Relaxed structures from a DFT study of the reaction O-H* + Hf(OMe)4 → O-Hf(OMe)3* + MeOH (first ligand exchange) on hydroxylated α-Al2O3(0001), with 15.3 bridging OH per nm²

They can include metastable forms and reference structures, such as a clean host or a free molecule. Learned potentials proposed many of the starting structures, and made any amorphous part.

A slab (Al49C3H29HfO87), relaxed in r2SCAN+rVV10 with the first 35 atoms held:
169
Lattice="12.5758 0 0 -6.2879 10.891 0 0 0 25" pbc="T T F"
Al 0.001 0 6
Al 8.085 1.556 6
Al 3.594 3.112 6
Al -0.897 4.668 6
Al 7.187 6.224 6
Al 2.696 7.78 6
Al -1.796 9.335 6
O 11.002 0.59 6.137
O 1.299 1.069 6.137
O 3.871 1.453 6.137
O 6.511 2.146 6.137
O 9.383 2.625 6.137
O -0.621 3.009 6.137
O 2.019 3.702 6.137
O 4.892 4.181 6.137
O 7.464 4.565 6.137
O -2.472 5.258 6.137
O 0.401 5.737 6.137
O 2.972 6.121 6.137
O 5.612 6.814 6.137
O -4.091 7.293 6.137
O -1.519 7.677 6.137
O 1.121 8.369 6.137
O 3.994 8.848 6.137
O 6.565 9.233 6.137
O -3.37 9.925 6.137
O -0.498 10.404 6.137
O 2.074 10.789 6.137
Al 5.391 1.038 7.002
Al 0.899 2.594 7.002
Al 8.984 4.149 7.002
Al 4.492 5.705 7.002
Al 0.001 7.261 7.002
Al -4.491 8.817 7.002
Al 3.594 10.373 7.002
Al 2.694 0.518 7.28
Al 10.781 2.075 7.282
Al 6.29 3.631 7.281
Al 1.795 5.186 7.277
Al -2.695 6.741 7.28
Al 5.392 8.299 7.282
Al 0.9 9.856 7.28
O 4.279 0.065 8.283
O 6.79 0.557 8.282
O 9.6 0.933 8.279
O -0.214 1.621 8.282
O 2.299 2.113 8.271
O 5.109 2.487 8.279
O 7.868 3.175 8.282
O 10.381 3.668 8.278
O 0.612 4.049 8.279
O 3.379 4.735 8.274
O 5.89 5.226 8.277
O 8.698 5.598 8.279
O -1.118 6.293 8.277
O 1.398 6.788 8.275
O 4.207 7.156 8.279
O 6.97 7.846 8.278
O -3.092 8.338 8.278
O -0.286 8.715 8.283
O 2.479 9.401 8.283
O 4.995 9.896 8.282
O -4.773 10.267 8.278
Al 3.595 3.109 9.132
Al 2.697 7.781 9.148
Al 8.091 1.555 9.153
Al -0.908 4.667 9.16
Al 7.187 6.223 9.151
Al -1.804 9.336 9.151
Al -6.28 10.89 9.161
Al 5.39 1.033 9.617
Al 0.895 2.584 9.61
Al 8.98 4.149 9.618
Al 4.497 5.708 9.607
Al -0.011 7.279 9.596
Al -4.495 8.819 9.615
Al 3.606 10.376 9.615
O 2.214 3.6 10.43
O 0.199 5.661 10.445
O 8.371 0.124 10.461
O 11.192 0.486 10.474
O 1.119 0.959 10.466
O 3.865 1.667 10.463
O 6.696 2.028 10.473
O 9.2 2.523 10.473
O -0.606 3.24 10.47
O 4.702 4.074 10.466
O 7.453 4.783 10.465
O -2.282 5.134 10.47
O 2.958 6.335 10.454
O 5.8 6.705 10.459
O 8.295 7.18 10.456
O -1.523 7.895 10.473
O 1.306 8.253 10.479
O 3.82 8.735 10.464
O 6.571 9.459 10.472
O -3.182 9.813 10.467
O -0.673 10.288 10.479
Al 1.759 5.179 11.279
Al 2.699 0.51 11.427
Al 10.791 2.089 11.4
Al 6.29 3.625 11.398
Al -2.721 6.712 11.376
Al 5.413 8.304 11.419
Al 0.926 9.858 11.37
Al -0.014 0.028 11.738
Al 8.068 1.58 11.728
Al 3.58 3.104 11.686
Al 7.147 6.241 11.722
Al 2.737 7.803 11.722
Al -1.816 9.338 11.715
Al -0.856 4.692 11.766
O 4.248 7.339 12.538
O 6.946 0.422 12.612
O 9.608 1.118 12.58
O -0.404 1.561 12.628
O 2.436 2.027 12.553
H 0.345 2.181 12.63
O 5.106 2.66 12.559
O 7.652 3.098 12.631
O -2.001 3.566 12.629
O 0.698 4.37 12.606
O 3.196 4.676 12.603
O 5.993 5.121 12.592
H 3.996 5.243 12.628
O 8.673 5.742 12.559
O -1.4 6.197 12.633
O 6.782 7.766 12.626
O -2.967 8.22 12.582
H 7.543 8.37 12.647
O -0.266 8.81 12.616
O 2.279 9.324 12.607
O 5.136 9.795 12.6
O -4.764 10.448 12.589
O -2.205 10.845 12.633
H 4.806 0.6 12.68
H 8.392 3.728 12.663
O 1.629 6.709 12.688
H 3.037 9.932 12.657
H -0.819 6.952 12.759
H 0.831 7.256 12.76
H 7.365 0.15 13.433
H 9.768 1.386 13.484
H 2.442 2.098 13.519
H 5.246 2.842 13.488
H -1.603 3.291 13.46
H 6.299 4.881 13.47
H 8.872 5.96 13.468
H 4.302 7.097 13.47
H -2.701 7.991 13.474
H -0.162 9.217 13.479
H 5.422 9.484 13.461
H -4.584 10.715 13.491
Hf 1.757 5.002 14.261
O 3.312 6.099 14.958
O 2.03 3.205 15.064
H 2.98 8.132 15.203
H 0.712 1.634 15.319
O 0.345 5.758 15.332
H -1.618 6.343 15.293
H -0.447 7.619 15.699
C -0.68 6.553 15.824
C 3.272 7.238 15.777
C 1.354 2.31 15.903
H 4.261 7.428 16.215
H 2.068 1.702 16.47
H 0.714 2.837 16.622
H 2.559 7.129 16.605
H -0.837 6.37 16.892

A slab (Al49C3H29HfO87), relaxed in r2SCAN+rVV10 with the first 35 atoms held:
169
Lattice="12.5758 0 0 -6.2879 10.891 0 0 0 25" pbc="T T F"
Al 0.001 0 6
Al 8.085 1.556 6
Al 3.594 3.112 6
Al -0.897 4.668 6
Al 7.187 6.224 6
Al 2.696 7.78 6
Al -1.796 9.335 6
O 11.002 0.59 6.137
O 1.299 1.069 6.137
O 3.871 1.453 6.137
O 6.511 2.146 6.137
O 9.383 2.625 6.137
O -0.621 3.009 6.137
O 2.019 3.702 6.137
O 4.892 4.181 6.137
O 7.464 4.565 6.137
O -2.472 5.258 6.137
O 0.401 5.737 6.137
O 2.972 6.121 6.137
O 5.612 6.814 6.137
O -4.091 7.293 6.137
O -1.519 7.677 6.137
O 1.121 8.369 6.137
O 3.994 8.848 6.137
O 6.565 9.233 6.137
O -3.37 9.925 6.137
O -0.498 10.404 6.137
O 2.074 10.789 6.137
Al 5.391 1.038 7.002
Al 0.899 2.594 7.002
Al 8.984 4.149 7.002
Al 4.492 5.705 7.002
Al 0.001 7.261 7.002
Al -4.491 8.817 7.002
Al 3.594 10.373 7.002
Al 2.694 0.516 7.282
Al 10.779 2.073 7.282
Al 6.291 3.63 7.28
Al 1.796 5.19 7.276
Al -2.695 6.744 7.28
Al 5.391 8.298 7.282
Al 0.899 9.854 7.282
O 4.271 0.069 8.286
O 6.786 0.559 8.28
O 9.599 0.933 8.28
O -0.215 1.62 8.286
O 2.295 2.115 8.282
O 5.104 2.488 8.282
O 7.871 3.174 8.283
O 10.386 3.666 8.282
O 0.612 4.042 8.279
O 3.38 4.73 8.27
O 5.895 5.224 8.277
O 8.703 5.597 8.279
O -1.118 6.291 8.275
O 1.398 6.785 8.274
O 4.214 7.157 8.271
O 6.974 7.843 8.281
O -3.094 8.341 8.278
O -0.289 8.716 8.277
O 2.479 9.402 8.278
O 4.993 9.893 8.279
O -4.777 10.269 8.283
Al 3.594 3.116 9.134
Al -0.902 4.671 9.144
Al 8.087 1.549 9.155
Al 7.196 6.221 9.153
Al 2.702 7.785 9.158
Al -1.802 9.336 9.158
Al 6.286 10.885 9.157
Al 5.384 1.037 9.617
Al 0.895 2.585 9.605
Al 8.984 4.142 9.617
Al 4.509 5.71 9.595
Al -0.008 7.279 9.603
Al -4.496 8.813 9.618
Al 3.588 10.364 9.62
O 0.202 5.629 10.436
O 2.983 6.343 10.415
O 8.358 0.122 10.464
O 11.184 0.471 10.473
O 1.104 0.963 10.482
O 3.847 1.681 10.473
O 6.691 2.034 10.471
O 9.204 2.518 10.476
O -0.601 3.22 10.492
O 2.199 3.618 10.457
O 4.706 4.076 10.462
O 7.467 4.782 10.466
O -2.279 5.131 10.47
O 5.809 6.694 10.46
O 8.309 7.181 10.467
O -1.525 7.904 10.46
O 1.302 8.257 10.458
O 3.8 8.734 10.467
O 6.557 9.443 10.471
O -3.194 9.813 10.476
O -0.691 10.302 10.472
Al 1.798 5.261 11.275
Al 2.678 0.512 11.408
Al 10.785 2.062 11.406
Al 6.297 3.625 11.396
Al -2.677 6.735 11.39
Al 5.372 8.268 11.411
Al 0.901 9.85 11.392
Al 8.063 1.572 11.731
Al 3.587 3.126 11.686
Al -0.894 4.676 11.72
Al 7.178 6.238 11.722
Al -1.821 9.366 11.736
Al 6.242 10.853 11.728
Al 2.643 7.773 11.762
O 4.214 7.302 12.528
O 4.038 0.006 12.625
O 6.932 0.445 12.606
O 9.604 1.105 12.573
O 2.349 2.098 12.585
O 5.096 2.651 12.566
O 7.658 3.096 12.631
H 1.081 3.394 12.624
O -1.987 3.546 12.63
O 0.703 4.293 12.636
O 3.232 4.665 12.618
O 6.03 5.111 12.595
H 4 5.274 12.585
O 8.72 5.756 12.571
O -1.286 6.201 12.599
O 1.594 6.592 12.597
H -0.535 6.82 12.632
O 6.771 7.749 12.63
O -2.931 8.214 12.619
O -0.278 8.877 12.563
O 2.255 9.312 12.63
O 5.111 9.743 12.603
O -4.775 10.449 12.578
H 4.783 0.629 12.675
O -0.452 1.46 12.675
H 8.399 3.723 12.662
H 7.52 8.366 12.658
H 3.029 9.899 12.662
H 0.401 1.901 12.75
H 7.298 0.161 13.446
H 9.772 1.325 13.489
H 2.541 2.128 13.537
H 5.227 2.88 13.487
H -1.618 3.29 13.479
H 6.359 4.85 13.458
H 8.872 6.022 13.478
H 4.252 7.281 13.491
H -2.539 7.938 13.452
H -0.064 9.046 13.48
H 5.413 9.448 13.465
H -4.577 10.643 13.493
Hf 1.861 5.429 14.263
O 2.121 3.544 14.971
O 3.446 6.307 15.058
H -1.693 5.893 15.25
H 5.5 6.303 15.249
H 0.656 2.111 15.294
O 0.355 5.968 15.343
H -1.007 7.455 15.74
C 1.315 2.8 15.847
H 4.68 4.829 15.824
C 4.599 5.923 15.752
C -0.884 6.366 15.821
H 1.935 2.195 16.52
H 0.674 3.44 16.466
H 4.592 6.326 16.771
H -1 6.099 16.878

A slab (Al49C3H29HfO87), relaxed in r2SCAN+rVV10 with the first 35 atoms held:
169
Lattice="12.5758 0 0 -6.2879 10.891 0 0 0 25" pbc="T T F"
Al 0.001 0 6
Al 8.085 1.556 6
Al 3.594 3.112 6
Al -0.897 4.668 6
Al 7.187 6.224 6
Al 2.696 7.78 6
Al -1.796 9.335 6
O 11.002 0.59 6.137
O 1.299 1.069 6.137
O 3.871 1.453 6.137
O 6.511 2.146 6.137
O 9.383 2.625 6.137
O -0.621 3.009 6.137
O 2.019 3.702 6.137
O 4.892 4.181 6.137
O 7.464 4.565 6.137
O -2.472 5.258 6.137
O 0.401 5.737 6.137
O 2.972 6.121 6.137
O 5.612 6.814 6.137
O -4.091 7.293 6.137
O -1.519 7.677 6.137
O 1.121 8.369 6.137
O 3.994 8.848 6.137
O 6.565 9.233 6.137
O -3.37 9.925 6.137
O -0.498 10.404 6.137
O 2.074 10.788 6.137
Al 5.39 1.038 7.002
Al 0.899 2.594 7.002
Al 8.984 4.149 7.002
Al 4.492 5.705 7.002
Al 0.001 7.261 7.002
Al -4.49 8.817 7.002
Al 3.594 10.373 7.002
Al 2.696 0.52 7.28
Al 10.781 2.076 7.282
Al 6.288 3.63 7.28
Al 1.796 5.186 7.282
Al -2.692 6.742 7.281
Al 5.39 8.3 7.28
Al 0.898 9.854 7.28
O 4.276 0.063 8.277
O 6.79 0.557 8.275
O 9.599 0.933 8.28
O -0.218 1.622 8.28
O 2.296 2.115 8.273
O 5.106 2.489 8.274
O 7.867 3.18 8.285
O 10.381 3.671 8.28
O 0.613 4.043 8.276
O 3.377 4.736 8.28
O 5.892 5.232 8.28
O 8.697 5.598 8.282
O -1.116 6.288 8.279
O 1.4 6.781 8.276
O 4.21 7.159 8.284
O 6.966 7.844 8.286
O -3.094 8.338 8.278
O -0.284 8.711 8.274
O 2.485 9.401 8.282
O 4.993 9.894 8.282
O -4.774 10.268 8.277
Al 0.005 0.005 9.149
Al 8.086 1.551 9.149
Al 3.591 3.108 9.15
Al 7.187 6.222 9.146
Al 2.693 7.777 9.147
Al -0.895 4.667 9.156
Al -1.791 9.332 9.151
Al 5.38 1.035 9.607
Al 0.898 2.601 9.615
Al 8.981 4.15 9.614
Al 4.478 5.705 9.615
Al -0.001 7.255 9.614
Al -4.485 8.822 9.607
Al 3.593 10.374 9.615
O 3.864 1.678 10.449
O 4.715 4.078 10.449
O 1.305 8.272 10.447
O 8.362 0.12 10.465
O 11.185 0.477 10.474
O 1.112 0.967 10.465
O 6.698 2.025 10.456
O 9.194 2.52 10.469
O -0.624 3.231 10.468
O 2.205 3.596 10.459
O 7.447 4.791 10.482
O -2.293 5.145 10.469
O 0.213 5.623 10.461
O 2.974 6.357 10.471
O 5.777 6.694 10.503
O 8.298 7.184 10.458
O -1.52 7.902 10.46
O 3.816 8.744 10.489
O 6.569 9.463 10.456
O -3.187 9.815 10.467
O -0.685 10.3 10.461
Al 2.701 0.526 11.392
Al 10.781 2.078 11.393
Al 6.271 3.598 11.355
Al 1.808 5.179 11.426
Al -2.682 6.743 11.388
Al 5.412 8.316 11.358
Al 0.894 9.857 11.385
Al -0.018 0.035 11.723
Al 8.063 1.576 11.723
Al 3.566 3.148 11.721
Al -0.913 4.689 11.73
Al 7.184 6.255 11.713
Al 2.639 7.786 11.707
Al -1.82 9.362 11.723
O 5.121 2.676 12.538
O 6.935 0.45 12.601
O 9.601 1.098 12.571
O -0.428 1.545 12.631
O 2.448 1.999 12.601
O 7.665 3.122 12.611
O 10.52 3.559 12.604
H 8.447 3.703 12.607
O 0.612 4.213 12.594
O 3.198 4.669 12.591
O 8.706 5.774 12.572
O -1.321 6.215 12.622
O 1.504 6.677 12.561
H -0.55 6.81 12.639
O 6.77 7.779 12.589
O -2.946 8.226 12.604
H 7.52 8.398 12.623
O -0.278 8.889 12.562
O 2.273 9.316 12.624
O 5.162 9.765 12.629
H 3.002 9.959 12.635
O -4.771 10.436 12.571
O -2.219 10.882 12.621
H 4.812 0.617 12.652
H 0.318 2.17 12.668
O 6.08 5.139 12.726
O 4.175 7.363 12.709
H -1.68 3.295 13.447
H 6.66 4.686 13.36
H -2.559 7.946 13.437
H 4.23 8.034 13.402
H 5.634 9.496 13.424
H 7.288 0.183 13.453
H 9.778 1.34 13.479
H 2.823 1.765 13.454
H 5.192 2.913 13.482
H 0.81 4.489 13.492
H 8.868 6.034 13.479
H 1.747 6.474 13.492
H -0.105 9.117 13.474
H -4.595 10.707 13.472
Hf 4.269 5.523 14.057
O 2.532 6.057 14.935
O 4.855 3.844 14.967
H 6.816 8.129 15.103
O 5.315 6.732 15.216
H 1.949 7.954 15.511
C 5.959 7.846 15.729
H 6.552 2.989 15.768
H 5.282 8.713 15.79
C 2.23 6.984 15.947
C 5.649 3.529 16.081
H 5.956 4.435 16.616
H 1.387 6.629 16.551
H 3.087 7.146 16.61
H 6.328 7.659 16.746
H 5.095 2.889 16.777

A slab (Al49C3H29HfO87), relaxed in r2SCAN+rVV10 with the first 35 atoms held:
169
Lattice="12.5758 0 0 -6.2879 10.891 0 0 0 25" pbc="T T F"
Al 0.001 0 6
Al 8.085 1.556 6
Al 3.594 3.112 6
Al -0.897 4.668 6
Al 7.187 6.224 6
Al 2.696 7.78 6
Al -1.796 9.335 6
O 11.002 0.59 6.137
O 1.299 1.069 6.137
O 3.871 1.453 6.137
O 6.511 2.146 6.137
O 9.383 2.625 6.137
O -0.621 3.009 6.137
O 2.019 3.702 6.137
O 4.892 4.181 6.137
O 7.464 4.565 6.137
O -2.472 5.258 6.137
O 0.401 5.737 6.137
O 2.972 6.121 6.137
O 5.612 6.814 6.137
O -4.091 7.293 6.137
O -1.519 7.677 6.137
O 1.121 8.369 6.137
O 3.994 8.848 6.137
O 6.565 9.233 6.137
O -3.37 9.925 6.137
O -0.498 10.404 6.137
O 2.074 10.789 6.137
Al 5.391 1.038 7.002
Al 0.899 2.594 7.002
Al 8.984 4.149 7.002
Al 4.492 5.705 7.002
Al 0.001 7.261 7.002
Al -4.491 8.817 7.002
Al 3.594 10.373 7.002
Al 2.694 0.516 7.282
Al 10.779 2.073 7.282
Al 6.291 3.63 7.28
Al 1.796 5.19 7.276
Al -2.695 6.744 7.28
Al 5.391 8.298 7.282
Al 0.899 9.854 7.282
O 4.271 0.069 8.286
O 6.786 0.559 8.28
O 9.599 0.933 8.28
O -0.215 1.62 8.286
O 2.295 2.115 8.281
O 5.104 2.487 8.282
O 7.871 3.174 8.283
O 10.386 3.666 8.282
O 0.612 4.042 8.278
O 3.38 4.731 8.27
O 5.895 5.224 8.277
O 8.704 5.597 8.279
O -1.118 6.291 8.275
O 1.399 6.785 8.274
O 4.214 7.157 8.271
O 6.974 7.843 8.281
O -3.094 8.341 8.278
O -0.289 8.716 8.277
O 2.479 9.402 8.278
O 4.993 9.893 8.279
O -4.777 10.269 8.283
Al 3.594 3.116 9.134
Al -0.902 4.67 9.144
Al 8.087 1.549 9.156
Al 7.196 6.221 9.153
Al 2.702 7.785 9.158
Al -1.802 9.336 9.158
Al 6.286 10.885 9.157
Al 5.383 1.036 9.618
Al 0.895 2.585 9.605
Al 8.984 4.142 9.617
Al 4.51 5.71 9.594
Al -0.009 7.279 9.603
Al -4.496 8.813 9.618
Al 3.588 10.364 9.62
O 0.203 5.629 10.436
O 2.984 6.343 10.415
O 8.357 0.121 10.464
O 11.184 0.471 10.474
O 1.104 0.963 10.482
O 3.846 1.68 10.473
O 6.691 2.033 10.471
O 9.204 2.517 10.477
O -0.601 3.22 10.492
O 2.2 3.618 10.453
O 4.706 4.075 10.461
O 7.467 4.782 10.466
O -2.279 5.132 10.47
O 5.809 6.694 10.46
O 8.309 7.181 10.467
O -1.525 7.904 10.46
O 1.302 8.257 10.459
O 3.8 8.735 10.467
O 6.557 9.443 10.471
O -3.195 9.814 10.477
O -0.691 10.301 10.472
Al 1.799 5.26 11.273
Al 2.677 0.513 11.412
Al 10.785 2.062 11.407
Al 6.296 3.624 11.396
Al -2.678 6.735 11.39
Al 5.373 8.268 11.409
Al 0.901 9.849 11.392
Al 8.063 1.572 11.731
Al 3.587 3.123 11.685
Al -0.893 4.676 11.719
Al 7.178 6.238 11.722
Al -1.822 9.366 11.736
Al 6.242 10.854 11.729
Al 2.643 7.772 11.762
O 4.214 7.301 12.528
O 4.038 0.005 12.626
O 6.932 0.444 12.607
O 9.604 1.105 12.573
O 2.347 2.1 12.584
O 5.097 2.651 12.565
O 7.658 3.095 12.631
H 1.08 3.389 12.61
O -1.987 3.547 12.629
O 0.705 4.29 12.632
O 3.232 4.664 12.613
O 6.03 5.111 12.595
H 4.001 5.273 12.582
O 8.72 5.756 12.571
O -1.286 6.201 12.599
O 1.596 6.589 12.599
H -0.536 6.822 12.632
O 6.771 7.749 12.631
O -2.931 8.213 12.619
O -0.278 8.876 12.563
O 2.255 9.311 12.63
O 5.111 9.743 12.603
O -4.775 10.449 12.58
H 4.781 0.63 12.677
O -0.454 1.459 12.678
H 8.399 3.723 12.662
H 7.52 8.366 12.659
H 3.029 9.898 12.662
H 0.399 1.9 12.762
H 7.298 0.158 13.447
H 9.774 1.322 13.489
H 2.512 2.169 13.542
H 5.224 2.877 13.486
H -1.62 3.292 13.479
H 6.358 4.849 13.458
H 8.869 6.025 13.477
H 4.254 7.289 13.491
H -2.538 7.939 13.452
H -0.067 9.051 13.48
H 5.416 9.447 13.463
H -4.577 10.652 13.494
Hf 1.862 5.421 14.259
O 2.156 3.522 14.942
O 3.44 6.299 15.065
H -1.683 5.926 15.226
H 5.497 6.322 15.221
O 0.363 5.946 15.355
H 0.668 2.225 15.583
C 4.61 5.919 15.731
H 4.707 4.825 15.779
C -0.874 6.343 15.839
H -0.968 7.438 15.825
C 1.475 2.861 15.979
H 2.163 2.214 16.537
H 1.022 3.561 16.692
H 4.614 6.301 16.758
H -1.013 6.012 16.875
